Relaxed structures: amorphous Be0.8Zr0.2O1.2 on GaN

The learned potential PET-MAD made the insulator by melting and quenching. DFT then relaxed each cell, the stacks only partly.

A periodic stack with two interfaces, and hydrogen caps where the channel is cut (Be52Ga120H18N120O87Zr13), relaxed in r2SCAN:
410
Lattice="9.5674 5.5237 0 -9.5674 5.5237 0 0 0 45.4858" pbc="T T T"
Ga -4.744 2.828 0.033
Ga -1.604 2.861 0.002
Ga -0.033 5.543 0.004
Ga -3.233 5.614 0.021
Ga 1.605 2.829 0.326
N -0.006 1.909 0.636
N 3.213 1.911 0.636
N -7.97 4.644 0.636
N -4.836 4.687 0.642
N 4.814 4.687 0.567
N -0.029 7.403 0.598
N 3.197 7.431 0.607
N -3.169 7.467 0.599
N -3.168 1.932 0.712
N -1.635 4.689 0.666
N 1.58 4.669 0.694
N 7.993 4.71 0.705
Ga 4.794 4.614 2.546
Ga -3.187 1.849 2.611
Ga -0.02 1.838 2.613
Ga -7.97 4.608 2.574
Ga -4.794 4.612 2.578
Ga -1.604 4.614 2.595
Ga 1.591 4.629 2.64
Ga 7.973 4.615 2.606
Ga -6.355 7.36 2.606
Ga -3.181 7.382 2.56
Ga -0.01 7.373 2.562
Ga 3.191 7.379 2.571
N 0 0 3.237
N -4.784 2.762 3.237
N -1.595 2.762 3.237
N 1.595 2.762 3.237
N 4.784 2.762 3.237
N -6.378 5.524 3.237
N -3.189 5.524 3.237
N 0 5.524 3.237
N 3.189 5.524 3.237
N 6.378 5.524 3.237
N -1.595 8.286 3.237
N 1.595 8.286 3.237
Ga 0 0 5.194
Ga -4.784 2.762 5.194
Ga -1.595 2.762 5.194
Ga 1.595 2.762 5.194
Ga 4.784 2.762 5.194
Ga -6.378 5.524 5.194
Ga -3.189 5.524 5.194
Ga 0 5.524 5.194
Ga 3.189 5.524 5.194
Ga 6.378 5.524 5.194
Ga -1.595 8.286 5.194
Ga 1.595 8.286 5.194
N -3.189 1.841 5.835
N 0 1.841 5.835
N 3.189 1.841 5.835
N -7.973 4.603 5.835
N -4.784 4.603 5.835
N -1.595 4.603 5.835
N 1.595 4.603 5.835
N 4.784 4.603 5.835
N 7.973 4.603 5.835
N -3.189 7.365 5.835
N 0 7.365 5.835
N 3.189 7.365 5.835
Ga -3.189 1.841 7.792
Ga 0 1.841 7.792
Ga 3.189 1.841 7.792
Ga -7.973 4.603 7.792
Ga -4.784 4.603 7.792
Ga -1.595 4.603 7.792
Ga 1.595 4.603 7.792
Ga 4.784 4.603 7.792
Ga 7.973 4.603 7.792
Ga -3.189 7.365 7.792
Ga 0 7.365 7.792
Ga 3.189 7.365 7.792
N 0 0 8.432
N -4.784 2.762 8.432
N -1.595 2.762 8.432
N 1.595 2.762 8.432
N 4.784 2.762 8.432
N -6.378 5.524 8.432
N -3.189 5.524 8.432
N 0 5.524 8.432
N 3.189 5.524 8.432
N 6.378 5.524 8.432
N -1.595 8.286 8.432
N 1.595 8.286 8.432
Ga 0 0 10.389
Ga -4.784 2.762 10.389
Ga -1.595 2.762 10.389
Ga 1.595 2.762 10.389
Ga 4.784 2.762 10.389
Ga -6.378 5.524 10.389
Ga -3.189 5.524 10.389
Ga 0 5.524 10.389
Ga 3.189 5.524 10.389
Ga 6.378 5.524 10.389
Ga -1.595 8.286 10.389
Ga 1.595 8.286 10.389
N -3.189 1.841 11.029
N 0 1.841 11.029
N 3.189 1.841 11.029
N -7.973 4.603 11.029
N -4.784 4.603 11.029
N -1.595 4.603 11.029
N 1.595 4.603 11.029
N 4.784 4.603 11.029
N 7.973 4.603 11.029
N -3.189 7.365 11.029
N 0 7.365 11.029
N 3.189 7.365 11.029
H -3.189 1.841 12.049
H 0 1.841 12.049
H 3.189 1.841 12.049
H -7.973 4.603 12.049
H -1.595 4.603 12.049
H 4.784 4.603 12.049
H -3.189 7.365 12.049
H 0 7.365 12.049
H 3.189 7.365 12.049
H -3.189 1.841 16.009
H 0 1.841 16.009
H 3.189 1.841 16.009
H -7.973 4.603 16.009
H -1.595 4.603 16.009
H 4.784 4.603 16.009
H -3.189 7.365 16.009
H 0 7.365 16.009
H 3.189 7.365 16.009
N -3.189 1.841 17.029
N 0 1.841 17.029
N 3.189 1.841 17.029
N -7.973 4.603 17.029
N -4.784 4.603 17.029
N -1.595 4.603 17.029
N 1.595 4.603 17.029
N 4.784 4.603 17.029
N 7.973 4.603 17.029
N -3.189 7.365 17.029
N 0 7.365 17.029
N 3.189 7.365 17.029
Ga 0 0 17.669
Ga -4.784 2.762 17.669
Ga -1.595 2.762 17.669
Ga 1.595 2.762 17.669
Ga 4.784 2.762 17.669
Ga -6.378 5.524 17.669
Ga -3.189 5.524 17.669
Ga 0 5.524 17.669
Ga 3.189 5.524 17.669
Ga 6.378 5.524 17.669
Ga -1.595 8.286 17.669
Ga 1.595 8.286 17.669
N 0 0 19.626
N -4.784 2.762 19.626
N -1.595 2.762 19.626
N 1.595 2.762 19.626
N 4.784 2.762 19.626
N -6.378 5.524 19.626
N -3.189 5.524 19.626
N 0 5.524 19.626
N 3.189 5.524 19.626
N 6.378 5.524 19.626
N -1.595 8.286 19.626
N 1.595 8.286 19.626
Ga -3.189 1.841 20.266
Ga 0 1.841 20.266
Ga 3.189 1.841 20.266
Ga -7.973 4.603 20.266
Ga -4.784 4.603 20.266
Ga -1.595 4.603 20.266
Ga 1.595 4.603 20.266
Ga 4.784 4.603 20.266
Ga 7.973 4.603 20.266
Ga -3.189 7.365 20.266
Ga 0 7.365 20.266
Ga 3.189 7.365 20.266
N -3.189 1.841 22.223
N 0 1.841 22.223
N 3.189 1.841 22.223
N -7.973 4.603 22.223
N -4.784 4.603 22.223
N -1.595 4.603 22.223
N 1.595 4.603 22.223
N 4.784 4.603 22.223
N 7.973 4.603 22.223
N -3.189 7.365 22.223
N 0 7.365 22.223
N 3.189 7.365 22.223
Ga 0 0 22.863
Ga -4.784 2.762 22.863
Ga -1.595 2.762 22.863
Ga 1.595 2.762 22.863
Ga 4.784 2.762 22.863
Ga -6.378 5.524 22.863
Ga -3.189 5.524 22.863
Ga 0 5.524 22.863
Ga 3.189 5.524 22.863
Ga 6.378 5.524 22.863
Ga -1.595 8.286 22.863
Ga 1.595 8.286 22.863
N 0 0 24.82
N -4.784 2.762 24.82
N -1.595 2.762 24.82
N 1.595 2.762 24.82
N 4.784 2.762 24.82
N -6.378 5.524 24.82
N -3.189 5.524 24.82
N 0 5.524 24.82
N 3.189 5.524 24.82
N 6.378 5.524 24.82
N -1.595 8.286 24.82
N 1.595 8.286 24.82
Ga -1.581 4.601 25.447
Ga 4.791 4.597 25.434
Ga -3.184 7.362 25.429
Ga -1.602 10.113 25.441
Ga 1.592 10.117 25.445
Ga -0.007 1.842 25.466
Ga -4.796 4.585 25.495
Ga 1.599 4.6 25.469
Ga -6.377 7.356 25.47
Ga 0.003 7.353 25.457
Ga 3.182 7.358 25.502
Ga 6.378 7.363 25.508
N 4.825 4.525 27.346
N -3.177 7.293 27.345
N -0.014 1.802 27.431
N 1.63 4.532 27.424
N -1.557 4.566 27.372
N 0.007 7.28 27.387
N -1.609 10.036 27.364
N 1.571 10.068 27.372
N -4.826 4.51 27.504
N -6.373 7.29 27.455
N 3.155 7.291 27.478
N 6.383 7.319 27.508
Ga -3.177 5.453 27.943
Ga 1.594 2.702 28.037
Ga 3.249 5.406 28.047
Ga -4.744 8.212 27.978
Ga -1.582 8.195 28.016
Ga -0.041 10.981 27.963
Ga -1.583 2.76 28.094
Ga -6.445 5.436 28.075
Ga 6.393 5.431 28.054
Ga 0.038 5.466 28.081
Ga 1.54 8.234 28.07
Ga 4.748 8.173 28.204
O 3.776 5.162 29.815
O -3.032 5.543 29.767
O -1.568 7.817 29.843
O -4.4 8.19 29.809
O -0.224 10.788 29.781
O 1.615 2.59 29.934
O -1.456 3.218 29.901
O 6.5 5.089 29.892
O 0.351 5.332 29.92
O -7.041 5.47 29.923
O 1.109 8.503 29.86
O 4.496 7.832 30.01
Be -2.988 7.115 30.247
Be 5.11 4.291 30.348
Be 1.101 10.059 30.332
Be 2.494 1.451 30.48
Be -2.232 4.459 30.491
Be 7.96 5.19 30.482
Be 3.864 6.492 30.547
Be -0.157 7.851 30.561
Zr 0.293 3.76 31.069
Be -4.755 7.851 31.459
Be 4.964 7.9 31.598
O -6.095 6.995 31.694
O -3.402 7.065 31.757
O -3.071 2.074 32.04
O 4.91 3.884 31.953
O -1.664 4.644 31.964
O 8.085 5.395 31.987
O 1.232 10.116 31.968
O 3.972 6.617 32.061
O -0.165 7.739 32.122
Zr -6.293 5.048 32.184
O -4.748 3.84 32.277
Be 6.877 6.193 32.428
Be -0.043 0.068 32.65
O 0.395 1.656 32.653
O 1.183 4.36 32.789
Be 6.057 3.907 32.986
Be 4.378 5.393 32.966
Zr -1.821 6.724 32.973
Be 0.654 8.871 32.984
Zr -2.85 3.557 33.412
O 5.963 5.416 33.46
O -2.498 8.529 33.69
O 1.856 8.249 33.884
O -0.146 9.966 34.009
O -6.428 5.136 34.149
O -3.076 5.46 34.13
Zr 1.708 6.163 34.072
Zr 0.959 2.738 34.219
O 3.52 5.164 34.259
O -0.347 6.226 34.368
Be -1.586 9.544 34.355
O -1.107 3.536 34.575
Be 2.195 9.518 34.772
O -2.978 1.988 34.889
Be 6.293 5.894 34.937
O 2.79 2.096 34.961
Be -5.89 6.256 35.143
Be -0.683 4.942 35.316
O 0.946 4.442 35.504
O 7.415 4.852 35.516
O -0.113 1.491 35.626
Be -1.509 2.357 35.689
Be -3.197 5.702 35.698
Be 3.81 5.446 35.855
O 2.487 6.468 36.029
O -4.653 6.062 36.083
O 1.668 9.991 36.115
Be 2.979 2.764 36.325
O 5.337 5.905 36.277
O -1.831 5.327 36.428
Be 5.863 7.443 36.43
Zr -0.207 10.705 36.38
Be 1.713 5.079 36.69
O 3.153 4.201 36.904
Be 6.561 4.913 37.057
O -1.346 7.893 37.135
O -2.12 2.322 37.186
O -4.421 3.044 37.163
Be 1.735 7.177 37.234
Be -1.013 6.34 37.391
O -6.486 7.227 37.446
O 0.717 6.009 37.577
Be -5.156 6.068 37.648
Be -7.386 4.409 37.684
Be -3.019 3.492 37.75
O 7.935 5.365 37.823
O 2.277 8.368 37.913
O 5.842 3.916 38.025
Be 3.837 8.748 38.022
O -5.915 4.802 38.233
O -8.516 5.509 38.285
Be 1.913 1.274 38.369
Be -1.928 1.261 38.483
O -4.255 7.048 38.637
Zr 4.13 3.115 38.737
Zr -2.249 8.089 38.841
Be 0.339 5.738 39.13
O -1.326 6.245 39.066
O -2.851 4.052 39.176
O 1.701 2.425 39.346
Be 0.178 2.82 39.484
O -0.112 4.261 39.459
O 6.343 6.603 39.45
O 4.037 7.575 39.527
O -0.834 1.631 39.65
Be 4.883 6.176 39.582
O -0.629 8.907 39.749
Be -1.547 4.789 39.848
O 4.126 4.892 40.017
O 1.249 6.675 40.07
Be 2.674 7.275 40.271
Zr 0.174 10.776 40.329
Zr -4.086 3.241 40.479
Be 0.352 8.011 40.623
Be 7.414 6.682 40.725
O 3.79 2.495 40.838
Be 2.088 2.35 40.933
Be 3.471 4.03 41.128
O -2.955 7.315 41.196
O 1.281 9.278 41.252
O 1.429 1.024 41.486
O -1.625 4.97 41.506
O 8.123 5.463 41.475
O -2.937 2.188 41.64
O 1.993 3.971 41.558
Be -1.678 6.532 41.558
O -4.742 4.673 41.685
O 2.864 7.345 41.798
O -0.327 7.268 41.915
Zr -4.584 6.858 42.225
Zr 1.469 5.769 42.343
Be 2.104 8.545 42.341
Be -1.225 4.373 42.901
Be -8.052 5.989 42.942
Be -4.242 4.313 43.13
Be 8.165 5.229 43.091
Be -0.201 8.304 43.067
Be -2.893 2.084 43.222
O 0.14 0.163 43.641
O -6.636 5.82 43.58
O -4.763 8.218 43.583
O 1.286 8.258 43.646
O -4.318 2.908 43.73
O -1.689 3.107 43.667
O -0.086 5.218 43.655
O 2.766 5.482 43.728
O -3.567 5.593 43.685
O -1.374 9.035 43.681
O 6.953 6.084 43.762
Ga 4.803 2.846 45.39
Ga -6.418 5.597 45.394
Ga -1.596 8.451 45.443
Ga 0.015 0.047 45.468
Ga 3.188 5.583 45.465
Ga 6.442 5.65 45.471
Ga 1.58 8.33 45.481

A periodic stack with two interfaces, and hydrogen caps where the channel is cut (Be52Ga120H18N120O87Zr13), relaxed in r2SCAN:
410
Lattice="9.5674 5.5237 0 -9.5674 5.5237 0 0 0 45.889" pbc="T T T"
Ga 0.034 0.025 0.015
Ga -3.18 5.525 0.045
Ga -1.608 2.769 0.061
Ga 0 5.469 0.083
Ga -1.623 8.233 0.068
Ga 1.521 8.276 0.054
Ga 1.623 2.755 0.194
N -4.791 4.548 0.534
N 4.839 4.648 0.565
N -3.243 7.37 0.648
N 3.141 7.352 0.595
N -1.531 10.086 0.636
N -0.015 1.852 0.693
N -7.964 4.598 0.667
N -1.613 4.596 0.712
N 1.644 4.618 0.677
N -6.339 7.335 0.661
N -0.031 7.307 0.679
N 6.404 7.314 0.664
Ga 4.794 4.612 2.536
Ga -0.01 1.84 2.623
Ga -7.971 4.607 2.598
Ga -4.789 4.594 2.554
Ga -1.598 4.601 2.626
Ga 1.608 4.615 2.612
Ga -6.359 7.357 2.597
Ga -3.205 7.371 2.59
Ga -0.005 7.358 2.615
Ga 3.18 7.357 2.568
Ga 6.383 7.351 2.594
Ga -1.589 10.127 2.587
N 0 0 3.237
N -4.784 2.762 3.237
N -1.595 2.762 3.237
N 1.595 2.762 3.237
N 4.784 2.762 3.237
N -6.378 5.524 3.237
N -3.189 5.524 3.237
N 0 5.524 3.237
N 3.189 5.524 3.237
N 6.378 5.524 3.237
N -1.595 8.286 3.237
N 1.595 8.286 3.237
Ga 0 0 5.194
Ga -4.784 2.762 5.194
Ga -1.595 2.762 5.194
Ga 1.595 2.762 5.194
Ga 4.784 2.762 5.194
Ga -6.378 5.524 5.194
Ga -3.189 5.524 5.194
Ga 0 5.524 5.194
Ga 3.189 5.524 5.194
Ga 6.378 5.524 5.194
Ga -1.595 8.286 5.194
Ga 1.595 8.286 5.194
N -3.189 1.841 5.835
N 0 1.841 5.835
N 3.189 1.841 5.835
N -7.973 4.603 5.835
N -4.784 4.603 5.835
N -1.595 4.603 5.835
N 1.595 4.603 5.835
N 4.784 4.603 5.835
N 7.973 4.603 5.835
N -3.189 7.365 5.835
N 0 7.365 5.835
N 3.189 7.365 5.835
Ga -3.189 1.841 7.792
Ga 0 1.841 7.792
Ga 3.189 1.841 7.792
Ga -7.973 4.603 7.792
Ga -4.784 4.603 7.792
Ga -1.595 4.603 7.792
Ga 1.595 4.603 7.792
Ga 4.784 4.603 7.792
Ga 7.973 4.603 7.792
Ga -3.189 7.365 7.792
Ga 0 7.365 7.792
Ga 3.189 7.365 7.792
N 0 0 8.432
N -4.784 2.762 8.432
N -1.595 2.762 8.432
N 1.595 2.762 8.432
N 4.784 2.762 8.432
N -6.378 5.524 8.432
N -3.189 5.524 8.432
N 0 5.524 8.432
N 3.189 5.524 8.432
N 6.378 5.524 8.432
N -1.595 8.286 8.432
N 1.595 8.286 8.432
Ga 0 0 10.389
Ga -4.784 2.762 10.389
Ga -1.595 2.762 10.389
Ga 1.595 2.762 10.389
Ga 4.784 2.762 10.389
Ga -6.378 5.524 10.389
Ga -3.189 5.524 10.389
Ga 0 5.524 10.389
Ga 3.189 5.524 10.389
Ga 6.378 5.524 10.389
Ga -1.595 8.286 10.389
Ga 1.595 8.286 10.389
N -3.189 1.841 11.029
N 0 1.841 11.029
N 3.189 1.841 11.029
N -7.973 4.603 11.029
N -4.784 4.603 11.029
N -1.595 4.603 11.029
N 1.595 4.603 11.029
N 4.784 4.603 11.029
N 7.973 4.603 11.029
N -3.189 7.365 11.029
N 0 7.365 11.029
N 3.189 7.365 11.029
H -3.189 1.841 12.049
H 0 1.841 12.049
H 3.189 1.841 12.049
H -7.973 4.603 12.049
H -1.595 4.603 12.049
H 4.784 4.603 12.049
H -3.189 7.365 12.049
H 0 7.365 12.049
H 3.189 7.365 12.049
H -3.189 1.841 16.009
H 0 1.841 16.009
H 3.189 1.841 16.009
H -7.973 4.603 16.009
H -1.595 4.603 16.009
H 4.784 4.603 16.009
H -3.189 7.365 16.009
H 0 7.365 16.009
H 3.189 7.365 16.009
N -3.189 1.841 17.029
N 0 1.841 17.029
N 3.189 1.841 17.029
N -7.973 4.603 17.029
N -4.784 4.603 17.029
N -1.595 4.603 17.029
N 1.595 4.603 17.029
N 4.784 4.603 17.029
N 7.973 4.603 17.029
N -3.189 7.365 17.029
N 0 7.365 17.029
N 3.189 7.365 17.029
Ga 0 0 17.669
Ga -4.784 2.762 17.669
Ga -1.595 2.762 17.669
Ga 1.595 2.762 17.669
Ga 4.784 2.762 17.669
Ga -6.378 5.524 17.669
Ga -3.189 5.524 17.669
Ga 0 5.524 17.669
Ga 3.189 5.524 17.669
Ga 6.378 5.524 17.669
Ga -1.595 8.286 17.669
Ga 1.595 8.286 17.669
N 0 0 19.626
N -4.784 2.762 19.626
N -1.595 2.762 19.626
N 1.595 2.762 19.626
N 4.784 2.762 19.626
N -6.378 5.524 19.626
N -3.189 5.524 19.626
N 0 5.524 19.626
N 3.189 5.524 19.626
N 6.378 5.524 19.626
N -1.595 8.286 19.626
N 1.595 8.286 19.626
Ga -3.189 1.841 20.266
Ga 0 1.841 20.266
Ga 3.189 1.841 20.266
Ga -7.973 4.603 20.266
Ga -4.784 4.603 20.266
Ga -1.595 4.603 20.266
Ga 1.595 4.603 20.266
Ga 4.784 4.603 20.266
Ga 7.973 4.603 20.266
Ga -3.189 7.365 20.266
Ga 0 7.365 20.266
Ga 3.189 7.365 20.266
N -3.189 1.841 22.223
N 0 1.841 22.223
N 3.189 1.841 22.223
N -7.973 4.603 22.223
N -4.784 4.603 22.223
N -1.595 4.603 22.223
N 1.595 4.603 22.223
N 4.784 4.603 22.223
N 7.973 4.603 22.223
N -3.189 7.365 22.223
N 0 7.365 22.223
N 3.189 7.365 22.223
Ga 0 0 22.863
Ga -4.784 2.762 22.863
Ga -1.595 2.762 22.863
Ga 1.595 2.762 22.863
Ga 4.784 2.762 22.863
Ga -6.378 5.524 22.863
Ga -3.189 5.524 22.863
Ga 0 5.524 22.863
Ga 3.189 5.524 22.863
Ga 6.378 5.524 22.863
Ga -1.595 8.286 22.863
Ga 1.595 8.286 22.863
N 0 0 24.82
N -4.784 2.762 24.82
N -1.595 2.762 24.82
N 1.595 2.762 24.82
N 4.784 2.762 24.82
N -6.378 5.524 24.82
N -3.189 5.524 24.82
N 0 5.524 24.82
N 3.189 5.524 24.82
N 6.378 5.524 24.82
N -1.595 8.286 24.82
N 1.595 8.286 24.82
Ga 3.182 1.841 25.444
Ga -7.976 4.609 25.434
Ga -1.594 4.605 25.435
Ga -3.179 1.835 25.482
Ga 0 1.845 25.459
Ga -4.793 4.591 25.457
Ga 1.584 4.612 25.47
Ga 4.799 4.605 25.474
Ga 7.977 4.618 25.492
Ga -3.191 7.363 25.464
Ga 0 7.377 25.459
Ga 3.188 7.369 25.493
N -7.98 4.639 27.333
N -3.131 1.83 27.439
N 0.004 1.889 27.404
N 3.149 1.86 27.375
N -4.827 4.549 27.401
N -1.609 4.637 27.354
N 4.83 4.602 27.427
N 1.544 4.662 27.445
N -3.207 7.351 27.431
N -0.013 7.435 27.397
N 8.004 4.658 27.459
N 3.186 7.359 27.48
Ga -1.56 2.817 28.031
Ga 1.578 2.812 28.02
Ga -6.411 5.518 27.991
Ga -3.25 5.486 27.976
Ga 3.204 5.503 28.038
Ga -0.066 5.627 28.027
Ga -4.81 8.268 28.012
Ga -1.616 8.335 28.048
Ga 0.057 0.052 28.071
Ga 4.822 8.221 28.108
Ga 1.583 8.355 28.053
Ga 6.411 5.535 28.168
O 0.533 0.419 29.833
O -1.175 3.323 29.832
O -3.241 4.985 29.787
O 3.329 5.032 29.808
O -6.427 5.483 29.845
O -0.729 5.964 29.791
O -5.183 8.004 29.83
O 1.358 8.829 29.773
O 5.197 7.942 29.906
O -1.838 8.46 29.884
O 1.707 2.932 29.953
Be -1.717 4.793 29.961
O 6.476 5.427 30.058
Be 3.222 3.499 30.314
Be -7.925 4.812 30.376
Be -5.514 6.551 30.448
Be -4.039 3.822 30.53
Be -0.939 7.365 30.542
Be 0.868 1.698 30.559
Be 6.798 3.96 30.653
Be 6.114 6.803 30.916
Be -1.186 2.597 31.239
Be 1.037 3.695 31.33
Be 1.244 8.474 31.339
Zr 3.43 5.869 31.69
O -2.472 2.19 31.788
O 0.248 2.428 31.819
O 2.256 7.356 31.834
O -0.16 7.628 31.817
Be -4.818 8.169 31.789
O 3.41 3.551 31.911
O -5.059 6.621 31.885
O -3.441 8.913 31.927
O 1.389 9.958 31.873
O -4.332 3.999 31.988
O 1.346 4.968 32.074
O 5.175 6.584 32.35
Be -5.112 5.212 32.504
Be 0.948 6.519 32.47
Be -3.734 2.694 32.657
Be 2.507 4.084 33.238
Be 0.773 10.446 33.152
Be -0.479 7.965 33.436
Be -2.904 8.743 33.351
O 3.383 5.319 33.718
O -5.828 4.943 33.815
O -8.278 6.187 33.876
O 0.623 6.881 33.947
O -1.981 7.64 33.907
O -0.375 9.625 33.883
Be 0.678 2.108 33.985
O -4.014 2.74 34.246
O 1.762 3.224 34.24
O 6.23 4.224 34.452
Be -6.883 5.845 34.487
Be -4.877 4.039 34.581
O -2.147 4.729 34.617
Zr 5.03 6.127 34.58
O -0.575 2.395 34.977
Be 0.726 6.261 35.272
Zr 8.105 4.868 35.436
Zr -2.227 6.422 35.543
O 6.886 6.451 35.536
Be 1.589 3.657 35.677
Zr -2.39 3.118 35.797
Be 5.646 3.419 35.886
O -4.088 7.315 35.898
O -4.617 4.504 36.012
O -6.634 6.144 35.976
O 3.908 7.238 36.061
O 4.581 4.586 36.226
O 1.562 5.161 36.166
O -0.349 6.676 36.328
Be -0.189 1.937 36.438
Be -5.123 6.132 36.411
O 0.02 0.284 36.571
Be -7.931 6.32 36.728
O 1.355 2.512 36.781
O -2.368 9.162 36.814
Be 4.174 8.635 36.895
O -2.344 5.042 37.246
Zr 3.414 5.725 37.321
Be 0.541 5.877 37.349
O -1.191 2.559 37.443
Be -3.832 4.611 37.5
O -3.964 2.985 37.642
O 2.903 9.105 37.818
Be 1.538 8.367 38.049
O -4.771 5.769 38.071
O 1.644 6.802 38.206
O 0.226 9.139 38.244
Be 0.15 10.728 38.229
O -7.986 6.041 38.343
O 0.058 5.018 38.584
Be -1.537 5.34 38.612
O 3.012 4.184 38.728
Zr 1.671 2.652 38.807
Zr -1.875 9.01 38.792
Be -1.317 2.584 38.944
O 4.539 6.371 38.94
Be 5.437 7.729 39.009
Zr -6.279 5.154 39.13
O 8.441 5.401 39.225
O -1.722 7.063 39.25
Be 1.132 5.844 39.396
O -2.594 2.082 39.744
O -0.008 2.381 39.896
O 5.998 4 39.871
O -2.255 4.761 39.965
O -6.505 7.236 39.987
O -4.771 3.372 40.057
Zr 4.323 4.902 40.342
Be 7.955 6.418 40.274
Be -3.181 3.559 40.444
Be -2.138 6.236 40.474
O 1.837 5.566 40.688
O -6.863 4.469 40.94
Be 3.694 8.769 41.152
Be 2.72 2.078 41.441
Be 0.134 2.051 41.518
Be 1.636 4.433 41.606
O -1.223 1.066 41.831
O 3.037 3.613 41.85
O 4.859 6.117 41.912
O -3.072 3.43 42.001
O -2.062 6.493 41.974
O 1.502 1.33 42.051
O 0.29 3.692 42.133
O 3.112 8.114 42.417
O -0.238 9.619 42.37
Zr -1.698 4.599 42.849
Zr 1.807 9.814 42.772
Zr 6.438 7.112 42.918
Be 8.672 5.452 43.043
Be 3.756 6.79 43.11
Be 3.635 3.954 43.373
Be -2.508 7.032 43.369
Be -0.357 8.55 43.471
Be 1.557 1.258 43.648
Be 0.692 3.791 43.656
O 3.169 5.411 43.893
O 4.62 2.993 43.988
O -6.775 5.618 44.005
O 7.2 5.571 43.992
O 0.285 0.324 44.076
O -1.86 2.908 44.119
O -2.915 5.707 44.112
O -1.654 8.072 44.102
O 1.595 2.738 44.241
O -0.049 5.024 44.175
O 4.89 7.462 44.165
O 1.051 8.437 44.153
Ga 4.766 2.791 45.778
Ga -6.395 5.516 45.842
Ga 3.21 5.52 45.781
Ga 6.496 5.494 45.791
Ga 4.797 8.178 45.884
